Relaxed crystal structures

CeIr4B4 (P42/n), relaxed in PBE:
{"group": "P4_2/n", "origin": 2, "cell": {"a": 7.715, "c": 3.954}, "sites": [["Ce", "2b", 0.25, 0.25, 0.75], ["Ir", "8g", 0.588, 0.1419, 0.1398], ["B", "8g", 0.5287, 0.4085, 0.1407]]}

CeOs4B4 (P42/n), relaxed in PBE:
{"group": "P4_2/n", "origin": 2, "cell": {"a": 7.577, "c": 4.015}, "sites": [["Ce", "2b", 0.25, 0.25, 0.75], ["Os", "8g", 0.6057, 0.1413, 0.1388], ["B", "8g", 0.5311, 0.4132, 0.1381]]}

TaRh2B2 (P31), relaxed in PBE:
{"group": "P3_1", "cell": {"a": 4.821, "c": 9.177}, "sites": [["Ta", "3a", 0.4033, 0.0093, 0.3333], ["Rh", "3a", 0.0631, 0.3361, 0.3805], ["Rh", "3a", 0.718, 0.6751, 0.4077], ["B", "3a", 1.0646, 0.9709, 0.5445], ["B", "3a", 0.4147, 0.3271, 0.5505]]}

TaRh2B2 (P31), no spin, relaxed in PBE:
{"group": "P3_1", "cell": {"a": 4.922, "c": 8.881}, "sites": [["Ta", "3a", 0.3877, 0.0731, 0.3333], ["Rh", "3a", 0.0309, 0.3736, 0.3124], ["Rh", "3a", 0.6855, 0.7146, 0.3023], ["B", "3a", -0.0348, 0.0276, 0.4819], ["B", "3a", -0.0609, 0.6437, 0.4739]]}

Ta2RhB2 (P4/mbm), relaxed in PBE:
{"group": "P4/mbm", "cell": {"a": 5.799, "c": 3.557}, "sites": [["Ta", "4h", 0.1747, 0.6747, 0.5], ["Rh", "2a", 0, 0, 0], ["B", "4g", 0.3854, 0.8854, 0]]}

Ta4RhB4 (Immm), relaxed in PBE:
{"group": "Immm", "cell": {"a": 3.307, "b": 20.349, "c": 3.133}, "sites": [["Rh", "2a", 0, 0, 0], ["Ta", "4g", 0, 0.4195, 0], ["Ta", "4h", 0, 0.2954, 0.5], ["B", "4g", 0, 0.1184, 0], ["B", "4h", 0, 0.1674, 0.5]]}

Ta4RhB4 (C2/m), relaxed in PBE:
{"group": "C2/m", "cell": {"a": 8.837, "b": 3.297, "c": 7.677, "beta": 109.62}, "sites": [["Rh", "2a", 0, 0, 0], ["Ta", "4i", 0.7595, 0, 0.1678], ["Ta", "4i", 0.1136, 0, 0.3914], ["B", "4i", 0.4577, 0, 0.1738], ["B", "4i", 0.4069, 0, 0.3882]]}

Ta7Rh3B8 (P6/mmm), relaxed in PBE:
{"group": "P6/mmm", "cell": {"a": 8.264, "c": 3.498}, "sites": [["Ta", "1a", 0, 0, 0], ["Ta", "6l", 0.2105, 0.421, 0], ["Rh", "3g", 0.5, 0, 0.5], ["B", "6k", 0.2204, 0, 0.5], ["B", "2d", "1/3", "2/3", 0.5]]}

Ta3RhB4 (Pmmm), no spin, relaxed in PBE:
{"group": "Pmmm", "cell": {"a": 3.357, "b": 3.094, "c": 8.433}, "sites": [["Rh", "1a", 0, 0, 0], ["Ta", "2t", 0.5, 0.5, 0.1932], ["Ta", "1d", 0.5, 0, 0.5], ["B", "2q", 0, 0, 0.2807], ["B", "2r", 0, 0.5, 0.3911]]}

Ta3RhB4 (Pmmm), relaxed in PBE:
{"group": "Pmmm", "cell": {"a": 3.357, "b": 3.094, "c": 8.433}, "sites": [["Rh", "1a", 0, 0, 0], ["Ta", "2t", 0.5, 0.5, 0.1932], ["Ta", "1d", 0.5, 0, 0.5], ["B", "2q", 0, 0, 0.2807], ["B", "2r", 0, 0.5, 0.3911]]}

Ta4RhB4 (C2/m), relaxed in PBE:
{"group": "C2/m", "cell": {"a": 4.584, "b": 20.22, "c": 4.56, "beta": 93.07}, "sites": [["Ta", "4g", 0, 0.2041, 0], ["Ta", "4h", 0, 0.2953, 0.5], ["Ta", "8j", 0.2397, 0.4202, 0.7513], ["Rh", "4i", 0.2104, 0, 0.7484], ["B", "4g", 0, 0.3322, 0], ["B", "4h", 0, 0.1668, 0.5], ["B", "8j", 0.2468, 0.1175, 0.7487]]}

Ta3RhB4 (C2/m), relaxed in PBE:
{"group": "I2/m", "cell": {"a": 4.587, "b": 16.808, "c": 4.562, "beta": 94.22}, "sites": [["Ta", "4g", 0, 0.2493, 0], ["Ta", "8j", 0.24, 0.404, 0.2464], ["Rh", "4i", 0.213, 0, 0.7596], ["B", "4h", 0.5, 0.1958, 0], ["B", "4h", 0.5, 0.3047, 0], ["B", "8j", 0.2468, 0.14, 0.7506]]}
